Relaxed surfaces of Ge11Ga3Zr8TeBi (Amm2)

Miller indices refer to the conventional cell with roughly a = 3.8 Å, b = 3.8 Å, c = 62.8 Å. A slab's termination, or an adsorbate's site, needn't be the most stable one. Unless it was free, the lattice is the bulk crystal's, which may come from another functional.

A (001) slab (1 Bi, 3 Ga, 11 Ge, 1 Te and 8 Zr atoms), relaxed in r2SCAN with the first 16 atoms held:
24
Lattice="3.7998 0 0 0 3.8391 0 0 0 44.257" pbc="T T F"
Zr 0 0 13.045
Ge 1.9 1.92 13.621
Ge 0 1.92 15.464
Zr 1.9 0 16.098
Ga 0 0 18.314
Ge 1.9 1.92 18.321
Zr 0 1.92 20.547
Ge 1.9 0 21.144
Ge 0 0 22.983
Zr 1.9 1.92 23.611
Ge 1.9 0 25.831
Ga 0 1.92 25.829
Zr 0 0 28.061
Ge 1.9 1.92 28.648
Ge 0 1.92 30.451
Zr 1.9 0 31.208
Bi 0 0 7.381
Zr 1.9 1.92 8.632
Ge 1.9 0 10.797
Ga 0 1.92 10.803
Ge 0 0 33.403
Ge 1.9 1.92 33.399
Zr 0 1.92 35.542
Te 1.9 0 36.851

A (117) slab (4 Bi, 12 Ga, 44 Ge, 4 Te and 32 Zr atoms), relaxed in r2SCAN with the first 39 atoms held:
96
Lattice="5.4016 0 0 1.2531 32.8119 0 0 0 25.2634" pbc="T T F"
Zr 5.568 11.806 10.693
Zr 2.84 21.146 10.682
Ge 5.541 21.698 10.848
Te 2.868 12.986 11.048
Ge 5.513 31.441 10.959
Zr 2.812 32.042 11.14
Ge 1.503 18.591 11.324
Ga 4.204 18.608 11.329
Ge 1.531 9.385 11.374
Ge 4.232 9.374 11.371
Zr 1.475 28.719 11.55
Bi 5.568 15.058 11.671
Ge 4.176 29.291 11.722
Ge 2.895 6.169 11.817
Zr 5.596 6.894 12.035
Zr 2.868 16.134 11.995
Ga 2.84 26.192 12.2
Ge 5.541 26.199 12.202
Zr 4.26 3.492 12.422
Ge 1.559 4.054 12.591
Ge 4.204 23.074 12.672
Zr 1.503 23.681 12.855
Ga 0.222 0.966 13.072
Ge 2.923 0.968 13.073
Zr 2.895 11.028 13.279
Zr 5.568 20.368 13.268
Ge 2.868 20.92 13.434
Ge 2.84 30.663 13.545
Te 5.596 12.208 13.634
Zr 5.541 31.264 13.726
Ga 1.531 17.83 13.915
Ge 4.232 17.813 13.91
Ge 1.559 8.596 13.957
Ge 4.26 8.607 13.961
Zr 4.204 27.941 14.136
Bi 2.895 14.28 14.257
Ge 1.503 28.513 14.309
Ge 0.222 5.391 14.403
Zr 5.596 15.356 14.581
Ge 4.229 24.565 7.391
Zr 1.517 25.123 7.86
Ge 2.817 22.587 8.054
Ge 2.801 31.957 8.149
Ga 1.067 1.663 8.157
Ge 3.305 2.704 8.169
Te 5.572 13.587 8.154
Zr 5.505 22.031 8.25
Zr 2.874 12.397 8.352
Bi 2.822 16.648 8.396
Zr 4.159 0.031 8.683
Ge 1.558 10.017 8.815
Ge 4.223 10.028 8.82
Ga 1.53 19.388 8.832
Ge 4.305 19.421 8.847
Ge 1.294 30.141 8.954
Ge 5.635 6.853 9.119
Zr 4.013 29.525 9.092
Zr 5.538 16.871 9.437
Ge 2.787 27.006 9.463
Zr 2.917 7.585 9.552
Ga 5.464 26.984 9.559
Ge 4.211 4.934 9.781
Zr 1.548 4.264 9.862
Ge 1.489 23.833 10.162
Zr 4.158 24.413 10.289
Ge 0.154 1.743 10.581
Ga 2.882 1.731 10.552
Zr 2.926 6.052 14.622
Ge 2.837 25.426 14.698
Ga 5.543 25.461 14.731
Zr 1.626 2.743 14.999
Ge 4.301 3.283 15.112
Zr 4.301 22.922 15.414
Ge 1.619 22.435 15.627
Ga 2.964 0.19 15.701
Zr 5.604 10.216 15.801
Zr 2.885 19.648 15.79
Ge 0.277 0.128 15.864
Ge 5.539 20.483 16.172
Zr 2.843 30.362 16.172
Ge 5.548 29.859 16.313
Ge 2.124 16.937 16.354
Ga 5.101 17.936 16.442
Ge 1.543 7.811 16.496
Ge 4.316 7.818 16.523
Te 2.884 11.384 16.519
Zr 1.43 27.186 16.669
Zr 0.291 5.24 16.995
Zr 2.773 14.324 17.053
Ge 5.865 24.563 17.11
Ge 4.133 27.916 17.137
Ge 2.994 4.6 17.184
Ga 3.409 25.266 17.242
Zr 4.371 2.073 17.433
Bi 5.457 15.162 17.791
Ge 1.641 2.644 17.91

A (115) slab (4 Bi, 12 Ga, 44 Ge, 4 Te and 32 Zr atoms), relaxed in r2SCAN with the first 37 atoms held:
96
Lattice="5.4016 0 0 -1.4199 32.1381 0 0 0 25.4372" pbc="T T F"
Ga 0.056 6.206 10.744
Ge 2.756 6.208 10.745
Bi 2.729 19.573 10.854
Ge 1.392 13.883 11.012
Ge 4.093 13.894 11.015
Zr 0.028 20.671 11.09
Ge 1.364 27.643 11.207
Zr 4.065 28.262 11.34
Ge 1.42 3.139 11.466
Zr 4.121 3.753 11.598
Ge 0.056 10.724 11.715
Zr 2.756 11.464 11.874
Zr 2.729 24.994 12.019
Ge 0.028 25.557 12.14
Zr 2.784 0.474 12.275
Ge 0.083 1.058 12.4
Zr 1.42 8.104 12.533
Ge 4.121 8.678 12.656
Zr 0.056 15.684 12.781
Ge 1.392 22.498 12.864
Ga 4.093 22.515 12.867
Te 2.756 16.89 13.04
Ga 2.729 30.145 13.126
Ge 0.028 30.152 13.127
Ge 0.083 5.641 13.385
Ga 2.784 5.638 13.384
Bi 0.056 19.005 13.494
Ge 1.42 13.326 13.655
Ge 4.121 13.315 13.653
Zr 2.756 20.104 13.73
Ge 4.093 27.076 13.847
Zr 1.392 27.695 13.98
Ge 4.148 2.572 14.107
Zr 1.448 3.185 14.239
Ge 2.784 10.157 14.355
Zr 0.083 10.897 14.514
Zr 0.056 24.426 14.659
Te 2.747 17.795 7.433
Bi -0.061 20.947 7.477
Zr 0.047 16.646 7.754
Ge 1.278 23.688 7.859
Ga 3.952 23.754 7.864
Ge -0.23 31.06 8.067
Ga 2.365 31.507 8.134
Ga 3.46 6.137 8.229
Ge 0.449 6.973 8.325
Ge 1.397 14.325 8.428
Ge 4.125 14.315 8.417
Ge 4.03 28.245 8.385
Zr 2.641 21.269 8.476
Ge 4.192 3.589 8.703
Zr 1.316 28.821 8.784
Ge 2.79 11.187 8.971
Zr 1.42 4.314 9.063
Ge 2.65 26.232 9.207
Zr 0.082 11.944 9.34
Ge 2.741 1.663 9.37
Zr -0.046 25.652 9.38
Zr 0.074 1.043 9.639
Ge 1.372 9.295 9.727
Zr 4.109 8.69 9.92
Zr 2.742 16.263 10.131
Ga 1.336 23.087 10.313
Ge 4.027 23.06 10.331
Te 0.038 17.51 10.374
Ga 0.013 30.738 10.568
Ge 2.73 30.69 10.553
Ge 2.735 25.051 14.712
Zr -1.274 32.088 14.902
Ge 2.819 0.499 14.955
Zr 4.184 7.58 15.157
Ge 1.454 8.133 15.224
Zr 2.757 15.112 15.359
Ge 4.072 21.958 15.517
Ga 1.378 21.991 15.593
Ga 0.05 29.611 15.792
Te 0.038 16.353 15.939
Ga 0.116 5.107 16.037
Ge 2.766 29.555 15.984
Ge 2.832 5.043 16.239
Ge 4.098 12.769 16.245
Ge 1.475 12.776 16.274
Zr -0.113 19.479 16.26
Zr 4.12 27.05 16.475
Zr 4.181 2.528 16.72
Ge 1.415 26.513 16.69
Ge 1.468 1.982 16.94
Zr 2.851 10.238 16.946
Bi 2.561 19.641 17.148
Zr 2.813 23.986 17.115
Ge 0.149 9.615 17.186
Zr 1.444 31.62 17.373
Zr 1.529 7.114 17.632
Ge 0.096 24.593 17.562
Ge 0.15 0.04 17.813
Ge 4.202 7.723 18.068

A (117) slab (4 Bi, 12 Ga, 44 Ge, 4 Te and 32 Zr atoms), relaxed in r2SCAN with the first 40 atoms held:
96
Lattice="5.4016 0 0 1.2531 32.8119 0 0 0 26.2172" pbc="T T F"
Zr 2.784 14.14 11.165
Zr 5.457 23.48 11.154
Ge 2.756 24.032 11.32
Ge 1.475 0.963 11.431
Te 5.485 15.32 11.52
Zr 4.176 1.564 11.612
Ge 1.448 11.708 11.843
Ge 4.148 11.719 11.847
Ga 1.42 20.942 11.801
Ge 4.121 20.925 11.796
Zr 4.093 31.053 12.022
Bi 2.784 17.392 12.143
Ge 1.392 31.625 12.195
Ge 5.513 8.503 12.289
Zr 2.812 9.228 12.507
Zr 5.485 18.468 12.467
Ge 2.756 28.533 12.674
Ga 5.457 28.526 12.672
Zr 1.475 5.826 12.894
Ge 4.176 6.388 13.063
Ge 1.42 25.408 13.144
Zr 4.121 26.015 13.327
Ge 0.139 3.302 13.545
Ga 2.84 3.3 13.544
Zr 2.784 22.702 13.741
Zr 5.513 13.362 13.751
Ge 5.485 23.254 13.906
Ge 4.204 0.185 14.017
Te 2.812 14.542 14.106
Zr 1.503 0.786 14.198
Ge 1.475 10.941 14.433
Ge 4.176 10.93 14.43
Ge 1.448 20.147 14.382
Ga 4.148 20.164 14.387
Zr 1.42 30.275 14.609
Bi 5.513 16.614 14.729
Ge 4.121 30.847 14.781
Ge 2.84 7.725 14.875
Zr 5.541 8.45 15.094
Zr 2.812 17.69 15.053
Ge 2.487 29.812 7.694
Ge 1.355 26.94 7.759
Ga 5.077 30.316 7.838
Zr 4.047 27.561 8.251
Ge 5.343 24.96 8.537
Te 2.785 15.924 8.626
Ge 4.286 1.688 8.733
Zr 2.643 24.418 8.712
Zr 5.485 14.735 8.823
Bi 5.439 19.001 8.867
Zr 1.576 2.222 9.149
Ge 1.412 12.363 9.293
Ge 4.167 12.359 9.297
Ga 4.104 21.75 9.306
Ge 1.488 21.762 9.301
Ge 4.122 32.457 9.285
Zr 1.426 31.843 9.452
Ge 2.814 9.144 9.598
Zr 2.753 19.217 9.913
Zr 5.5 9.934 10.02
Ga 2.742 29.305 10.174
Ge 5.466 29.257 10.153
Ge 1.354 7.235 10.283
Zr 4.068 6.669 10.442
Ge 4.091 26.167 10.598
Zr 1.373 26.757 10.721
Ge 2.838 4.131 10.77
Ga 5.516 4.098 10.917
Ga 2.793 27.759 15.324
Zr 4.197 5.086 15.515
Ge 5.5 27.7 15.459
Ge 1.466 5.664 15.633
Zr 1.438 25.171 15.768
Ge 4.167 24.668 15.907
Ge 2.832 2.529 16.037
Ga 0.123 2.577 16.064
Zr 2.817 12.558 16.272
Zr 5.455 21.963 16.27
Zr 4.326 0.008 16.745
Ge 2.726 22.814 16.736
Ge 4.713 19.258 16.829
Ge 2.855 32.17 16.845
Ga 2.271 20.255 16.917
Ge 1.51 10.179 17.017
Ge 4.139 10.152 16.991
Te 5.495 13.719 16.985
Zr 4.225 29.618 17.073
Zr 2.862 7.569 17.486
Zr 5.377 16.65 17.526
Ge 1.499 30.126 17.509
Ge 5.58 6.952 17.635
Zr 1.398 4.299 17.992
Bi 2.66 17.485 18.268
Ge 0.486 1.657 18.424
Ge 4.093 5.118 18.52
Ga 3.521 2.496 18.552

A (115) slab (4 Bi, 12 Ga, 44 Ge, 4 Te and 32 Zr atoms), relaxed in r2SCAN with the first 37 atoms held:
96
Lattice="5.4016 0 0 -1.4199 32.1381 0 0 0 25.4446" pbc="T T F"
Zr 0.139 9.762 10.807
Zr 0.111 23.292 10.952
Ge 2.812 23.855 11.073
Zr -1.253 30.91 11.208
Ge 1.448 31.494 11.334
Zr 4.204 6.402 11.467
Ge 1.503 6.976 11.59
Zr 2.84 13.982 11.714
Ga 1.475 20.813 11.801
Ge 4.176 20.796 11.797
Te 0.139 15.188 11.973
Ga 0.111 28.443 12.059
Ge 2.812 28.45 12.061
Ga 0.167 3.936 12.318
Ge 2.868 3.938 12.318
Bi 2.84 17.303 12.428
Ge 1.503 11.613 12.586
Ge 4.204 11.624 12.589
Zr 0.139 18.402 12.664
Ge 1.475 25.373 12.781
Zr 4.176 25.993 12.914
Ge 1.531 0.87 13.04
Zr 4.232 1.483 13.172
Ge 0.167 8.455 13.289
Zr 2.868 9.195 13.448
Zr 2.84 22.724 13.593
Ge 0.139 23.287 13.714
Zr 1.475 30.342 13.849
Ge -1.225 30.927 13.974
Zr 1.531 5.835 14.107
Ge 4.232 6.408 14.23
Zr 0.167 13.415 14.355
Ge 1.503 20.229 14.438
Ga 4.204 20.246 14.441
Te 2.868 14.62 14.614
Ge 0.139 27.883 14.701
Ga 2.84 27.876 14.7
Ge 1.524 26.422 7.393
Ge 1.525 1.861 7.645
Zr -1.188 27.026 7.816
Ge 0.13 9.475 7.902
Zr 4.225 2.493 8.078
Ge 0.105 24.511 8.21
Zr 2.802 10.177 8.408
Zr 2.794 23.98 8.458
Ge -1.311 32.096 8.508
Ge 4.096 7.611 8.749
Zr 1.368 31.547 8.713
Zr 1.389 7.045 8.972
Bi 0.097 18.633 9.018
Te 2.823 15.649 9.061
Zr 0.122 14.461 9.313
Ge 1.585 21.427 9.261
Ga 4.211 21.384 9.251
Ge 0.112 29.037 9.259
Ga 2.781 29 9.394
Ge 0.144 4.526 9.49
Ga 2.818 4.503 9.638
Ge 1.477 12.168 9.873
Ge 4.187 12.154 9.876
Zr 2.812 18.929 10.06
Ge 4.17 25.93 10.216
Zr 1.437 26.514 10.294
Ge 4.209 1.408 10.474
Zr 1.472 2.011 10.541
Ge 2.864 8.966 10.74
Ge 0.165 3.373 14.86
Ga 2.871 3.387 14.907
Bi 0.182 16.645 15.071
Ge 1.53 11.038 15.168
Ge 4.206 11.038 15.208
Zr 2.894 17.889 15.371
Zr 1.575 25.429 15.534
Zr 1.631 0.879 15.791
Ge 4.293 24.994 15.812
Ge 4.33 0.289 15.911
Zr 0.204 8.505 16.021
Zr 0.167 22.217 16.165
Ge 2.928 8.027 16.314
Zr -1.249 29.79 16.449
Ge 2.821 23.067 16.47
Zr 4.141 5.294 16.682
Ge 1.444 30.525 16.799
Zr 2.863 12.752 16.921
Ge -0.569 19.556 16.937
Ga 2.4 20.561 16.939
Ge 1.448 6.086 17.03
Ge 3.136 27.207 17.154
Ga 0.665 27.863 17.243
Ge 3.232 2.651 17.342
Ga 0.874 3.505 17.375
Te 0.145 14.005 17.571
Ge 1.511 10.411 17.654
Ge 4.199 10.359 17.706
Zr 0.058 17.005 17.852
Bi 2.742 17.925 18.555

A (113) slab (4 Bi, 12 Ga, 44 Ge, 4 Te and 32 Zr atoms), relaxed in r2SCAN with the first 36 atoms held:
96
Lattice="5.4016 0 0 1.3087 31.681 0 0 0 25.336" pbc="T T F"
Ge 1.42 3.76 10.775
Zr 4.121 4.383 10.856
Zr 5.457 16.371 11.04
Te 2.756 17.594 11.198
Ge 4.093 27.812 11.153
Zr 1.392 28.44 11.234
Zr 1.42 8.797 11.425
Ge 4.121 9.379 11.5
Bi 5.457 19.74 11.474
Zr 2.756 20.854 11.618
Zr 2.784 1.171 11.803
Ge 0.083 1.764 11.88
Ge 1.42 14.094 12.108
Ge 4.121 14.083 12.106
Zr 5.457 25.239 12.183
Ge 2.756 25.81 12.257
Ga 2.784 6.41 12.479
Ge 5.485 6.413 12.479
Ge 2.756 30.472 12.858
Ga 5.457 30.465 12.857
Ge 2.784 10.994 13.07
Zr 5.485 11.745 13.166
Ga 1.42 22.84 13.235
Ge 4.121 22.823 13.233
Ge 4.148 3.414 13.454
Zr 1.448 4.037 13.534
Zr 2.784 16.026 13.718
Ge 1.42 27.466 13.832
Te 5.485 17.248 13.876
Zr 4.121 28.094 13.913
Zr 4.148 8.452 14.103
Ge 1.448 9.033 14.178
Bi 2.784 19.395 14.153
Zr 5.485 20.509 14.296
Zr 0.111 0.826 14.482
Ge 2.812 1.419 14.558
Ge 2.741 11.564 7.636
Ga 6.094 30.564 7.762
Ge 3.107 31.364 7.755
Ge 4.208 3.986 7.98
Bi 2.673 20.784 7.988
Zr 5.419 12.289 8.069
Ga 1.28 23.62 8.145
Te 5.447 17.77 8.239
Ge 4.003 23.532 8.153
Zr 1.511 4.598 8.317
Ge 1.434 28.059 8.347
Ge 1.314 9.755 8.605
Zr 2.743 16.615 8.617
Zr 4.069 28.802 8.678
Ge 2.805 2.095 8.882
Zr 4.01 9.23 8.88
Zr 5.375 21.2 8.958
Zr 0.108 1.532 9.149
Ge 5.389 26.214 9.227
Ge 1.404 14.367 9.379
Ge 4.083 14.372 9.388
Zr 2.704 25.621 9.501
Ge 2.796 6.765 9.612
Ga 5.471 6.747 9.742
Ga 2.73 30.786 10.24
Ge 5.432 30.842 10.274
Ge 5.471 11.277 10.49
Zr 2.734 12.022 10.533
Ga 4.085 23.198 10.648
Ge 1.374 23.172 10.659
Ge 4.143 13.729 14.733
Ge 1.416 13.736 14.766
Zr 2.836 24.928 14.86
Ge 5.502 25.522 14.863
Ge 2.793 6.06 15.054
Ga 5.5 6.083 15.102
Ga 2.802 30.142 15.555
Zr 2.807 11.279 15.785
Ge 5.517 30.096 15.756
Ge 1.417 22.516 15.93
Ga 4.117 22.557 15.995
Ge 5.53 10.841 16.141
Zr 4.294 3.681 16.189
Zr 5.473 15.597 16.33
Ge 1.558 3.045 16.376
Zr 1.467 27.648 16.457
Zr 1.339 8.144 16.714
Ge 4.161 27.148 16.723
Te 2.753 16.929 16.809
Zr 2.616 20.107 16.863
Zr 2.926 0.57 17.017
Ge 4.047 8.951 16.987
Ge 1.416 13.275 17.308
Ge 4.12 13.315 17.266
Zr 5.56 24.663 17.348
Ge 0.197 1.156 17.368
Ga 3.464 6.406 17.549
Ge 0.433 5.592 17.597
Bi 5.29 20.321 17.718
Ge 2.847 25.298 17.744

A (113) slab (4 Bi, 12 Ga, 44 Ge, 4 Te and 32 Zr atoms), relaxed in r2SCAN with the first 36 atoms held:
96
Lattice="5.4016 0 0 1.3087 31.681 0 0 0 25.4955" pbc="T T F"
Zr 1.42 8.797 10.828
Ge 4.121 9.379 10.903
Bi 5.457 19.74 10.877
Zr 2.756 20.854 11.021
Zr 2.784 1.171 11.206
Ge 0.083 1.764 11.283
Ge 1.42 14.094 11.511
Ge 4.121 14.083 11.509
Zr 5.457 25.239 11.586
Ge 2.756 25.81 11.66
Ga 2.784 6.41 11.882
Ge 5.485 6.413 11.882
Ge 2.756 30.472 12.261
Ga 5.457 30.465 12.26
Ge 2.784 10.994 12.473
Zr 5.485 11.745 12.569
Ga 1.42 22.84 12.638
Ge 4.121 22.823 12.636
Ge 4.148 3.414 12.857
Zr 1.448 4.037 12.937
Zr 2.784 16.026 13.121
Ge 1.42 27.466 13.235
Te 5.485 17.248 13.279
Zr 4.121 28.094 13.316
Zr 4.148 8.452 13.506
Ge 1.448 9.033 13.581
Bi 2.784 19.395 13.556
Zr 5.485 20.509 13.699
Zr 0.111 0.826 13.885
Ge 2.812 1.419 13.961
Ge 1.448 13.738 14.188
Ge 4.148 13.749 14.189
Zr 2.784 24.894 14.265
Ge 5.485 25.465 14.338
Ge 2.812 6.067 14.561
Ga 5.513 6.065 14.56
Ge 4.137 3.997 7.398
Te 5.497 17.796 7.608
Bi 2.977 21.398 7.63
Zr 1.44 4.619 7.781
Ge 1.435 28.065 7.778
Zr 2.773 16.601 8.046
Ge 1.376 9.86 8.141
Zr 4.137 28.68 8.153
Zr 4.052 9.158 8.319
Ge 2.733 2.152 8.426
Zr 5.653 21.047 8.413
Zr 5.397 1.607 8.673
Ge 5.423 26.203 8.772
Ge 4.11 14.333 8.906
Ge 1.421 14.355 8.871
Ge 2.733 6.76 9.009
Zr 2.696 25.684 9.037
Ga 5.416 6.743 9.199
Ge 5.457 30.812 9.421
Ga 2.718 30.808 9.514
Ge 5.413 11.389 9.559
Ga 4.144 23.235 9.812
Zr 2.705 12.008 9.913
Ge 1.454 23.183 9.903
Ge 1.425 3.759 10.263
Zr 4.094 4.331 10.284
Zr 5.474 16.402 10.443
Te 2.773 17.65 10.588
Ge 4.099 27.806 10.634
Zr 1.362 28.399 10.662
Ge 5.469 30.127 14.837
Ga 2.778 30.153 14.885
Ge 5.467 10.597 15.045
Zr 2.789 11.326 15.185
Ge 1.466 22.487 15.184
Ga 4.178 22.551 15.222
Zr 4.236 3.653 15.623
Zr 5.477 15.652 15.724
Ge 1.54 3.243 15.921
Zr 1.543 27.733 15.968
Te 2.753 16.88 16.129
Zr 1.45 8.136 16.197
Ge 4.254 27.215 16.161
Zr 2.864 20.209 16.338
Zr 2.774 0.505 16.479
Ge 4.147 8.546 16.605
Ge 0.074 1.328 16.765
Ge 1.439 13.363 16.785
Ge 4.166 13.367 16.827
Zr 5.513 24.614 16.859
Ga 2.795 5.719 17.09
Ge 5.49 5.8 17.1
Bi 5.561 19.455 17.145
Ge 2.769 25.443 17.218
Ga 6.21 30.458 17.324
Ge 3.18 29.618 17.374
Zr 5.477 10.953 17.627
Ga 2.32 22.912 17.594
Ge 4.71 22.078 17.708
Ge 2.767 10.228 17.871

A (111) slab (4 Bi, 12 Ga, 44 Ge, 4 Te and 32 Zr atoms), relaxed in r2SCAN with the first 36 atoms held:
96
Lattice="5.4016 0 0 -1.3643 31.4499 0 0 0 25.5916" pbc="T T F"
Bi 2.729 20.465 10.76
Zr 0.028 21.587 10.809
Zr 2.729 26.005 10.998
Ge 0.028 26.58 11.023
Ge 0.028 31.276 11.225
Ga 2.729 31.269 11.225
Ge 4.093 4.483 11.425
Zr 1.392 5.11 11.452
Zr 4.093 9.557 11.643
Ge 1.392 10.143 11.668
Ge 1.392 14.882 11.872
Ge 4.093 14.893 11.872
Ge 1.392 23.686 12.25
Ga 4.093 23.704 12.251
Ge 4.093 28.364 12.451
Zr 1.392 28.996 12.479
Zr 0.056 1.992 12.67
Ge 2.756 2.589 12.695
Ga 0.056 7.269 12.896
Ge 2.756 7.271 12.896
Ge 0.056 11.886 13.095
Zr 2.756 12.643 13.127
Zr 0.056 16.955 13.313
Te 2.756 18.187 13.366
Bi 0.056 20.349 13.458
Zr 2.756 21.471 13.507
Zr 0.056 25.889 13.697
Ge 2.756 26.464 13.721
Ga 0.056 31.153 13.923
Ge 2.756 31.16 13.923
Ge 1.42 4.367 14.123
Zr 4.121 4.995 14.15
Zr 1.42 9.441 14.341
Ge 4.121 10.027 14.366
Ge 1.42 14.777 14.571
Ge 4.121 14.766 14.57
Bi 0.235 21.937 7.387
Ge 0.092 12.028 7.636
Ge 3.109 7.742 7.717
Te 2.782 18.318 7.668
Ga 0.73 6.915 7.817
Zr 2.792 12.723 8.001
Zr 0.067 17.12 8.171
Zr 2.91 21.597 8.203
Ge 2.642 26.894 8.22
Zr -0.076 26.179 8.457
Ge 1.431 4.455 8.626
Ge 4.178 0.055 8.71
Ge 4.1 10.232 8.656
Ga 0.14 31.226 8.679
Zr 4.078 5.24 8.875
Zr 1.413 9.702 8.99
Ge 1.4 14.937 9.133
Ge 4.121 14.947 9.117
Ge 1.282 28.614 9.427
Ge 4.099 23.82 9.539
Ga 1.388 23.87 9.472
Ge -0.006 2.642 9.588
Zr 3.979 29.078 9.774
Zr 2.716 2.122 9.957
Ga 2.734 7.359 10.246
Ge 0.019 7.409 10.286
Ge 2.794 11.938 10.504
Zr 0.072 12.701 10.493
Zr 2.753 17.093 10.602
Te 0.05 18.348 10.634
Ge 4.128 23.592 14.833
Ga 1.416 23.597 14.865
Ge 1.381 28.229 15.075
Zr 4.104 28.85 15.116
Zr 2.815 1.915 15.331
Ge 0.085 2.465 15.301
Ga 2.79 7.159 15.61
Ge 0.108 7.163 15.83
Zr 0.139 12.418 15.777
Zr 2.771 16.757 15.961
Ge 2.839 11.925 16.133
Zr 0.112 21.367 16.179
Te 0.061 18.055 16.254
Zr 2.75 25.844 16.39
Ga 2.808 31.045 16.645
Zr 1.434 4.742 16.716
Ge 0.033 26.345 16.729
Ge 0.095 31.064 16.754
Zr 4.189 9.422 16.892
Ge 4.119 4.241 17.011
Ge 4.096 14.466 17.12
Ge 1.412 14.581 17.118
Bi 2.811 20.843 17.104
Ge 1.474 10.068 17.171
Ge 1.452 23.576 17.401
Ga 4.174 23.621 17.388
Zr 1.342 28.735 17.65
Zr 0.117 1.847 17.851
Ge 4.044 28.142 17.913
Ge 2.804 2.451 18.189

A (111) slab (4 Bi, 12 Ga, 44 Ge, 4 Te and 32 Zr atoms), relaxed in r2SCAN with the first 36 atoms held:
96
Lattice="5.4016 0 0 -1.3643 31.4499 0 0 0 25.5912" pbc="T T F"
Ge 1.392 14.882 10.846
Ge 4.093 14.893 10.846
Ge 1.392 23.686 11.224
Ga 4.093 23.704 11.225
Ge 4.093 28.364 11.425
Zr 1.392 28.996 11.452
Zr 0.056 1.992 11.643
Ge 2.756 2.589 11.669
Ga 0.056 7.269 11.87
Ge 2.756 7.271 11.87
Ge 0.056 11.886 12.068
Zr 2.756 12.643 12.101
Zr 0.056 16.955 12.286
Te 2.756 18.187 12.339
Bi 0.056 20.349 12.432
Zr 2.756 21.471 12.48
Zr 0.056 25.889 12.67
Ge 2.756 26.464 12.695
Ga 0.056 31.153 12.896
Ge 2.756 31.16 12.897
Ge 1.42 4.367 13.097
Zr 4.121 4.995 13.124
Zr 1.42 9.441 13.315
Ge 4.121 10.027 13.34
Ge 1.42 14.777 13.544
Ge 4.121 14.766 13.544
Ga 1.42 23.588 13.923
Ge 4.121 23.57 13.922
Ge 1.42 28.248 14.123
Zr 4.121 28.88 14.15
Zr 2.784 1.876 14.341
Ge 0.083 2.473 14.367
Ge 0.083 7.155 14.568
Ga 2.784 7.153 14.568
Ge 2.784 11.77 14.767
Zr 0.083 12.527 14.799
Ge 1.515 4.541 7.64
Ge 4.464 0.173 7.735
Ga 0.679 30.841 7.799
Ge 4.047 10.389 7.901
Zr 4.217 5.128 7.953
Zr 1.335 9.75 8.141
Ge 1.423 14.797 8.276
Ge 4.109 14.923 8.284
Ge 0.113 2.668 8.636
Ge 1.434 28.389 8.601
Ge 3.987 23.855 8.719
Ga 1.249 23.969 8.703
Bi 2.68 21.14 8.778
Zr 4.072 29.148 8.873
Zr 2.81 2.14 8.976
Ge 0.039 7.412 9.05
Ge 2.691 12.204 9.048
Ga 2.726 7.376 9.16
Zr -0.014 12.648 9.447
Te 0.048 18.304 9.45
Zr 2.742 16.985 9.631
Ge -0.013 26.631 9.644
Zr -0.019 21.57 9.776
Zr 2.702 26.044 9.947
Ge 0.033 31.309 10.29
Ga 2.731 31.253 10.258
Ge 4.158 4.451 10.48
Zr 1.428 5.075 10.483
Zr 4.101 9.581 10.676
Ge 1.422 10.208 10.715
Zr 2.758 16.87 15.004
Te 0.052 18.121 15.078
Bi 2.748 20.21 15.15
Zr 0.048 21.408 15.222
Ge 0.097 26.397 15.318
Zr 2.831 25.824 15.366
Ga 2.805 31.054 15.593
Zr 1.518 4.847 15.816
Ge 0.119 31.05 15.814
Zr 4.148 9.371 16.006
Ge 4.203 4.303 16.115
Ge 1.41 14.627 16.339
Ge 4.124 14.621 16.308
Ge 1.453 9.866 16.38
Ge 1.406 23.516 16.654
Ga 4.103 23.564 16.72
Zr 1.466 28.66 16.722
Zr 0.172 1.848 16.888
Ge 4.161 28.191 17.03
Ga -0.191 6.775 17.08
Ge 2.594 7.266 17.114
Ge 2.849 2.487 17.196
Zr 2.763 12.321 17.299
Zr 0.05 16.715 17.445
Ge 0.063 11.575 17.573
Zr 2.599 21.195 17.772
Zr 0.157 25.777 17.874
Te 2.733 17.856 18.042
Ge 2.85 26.437 18.211
Bi -0.128 21.45 18.615
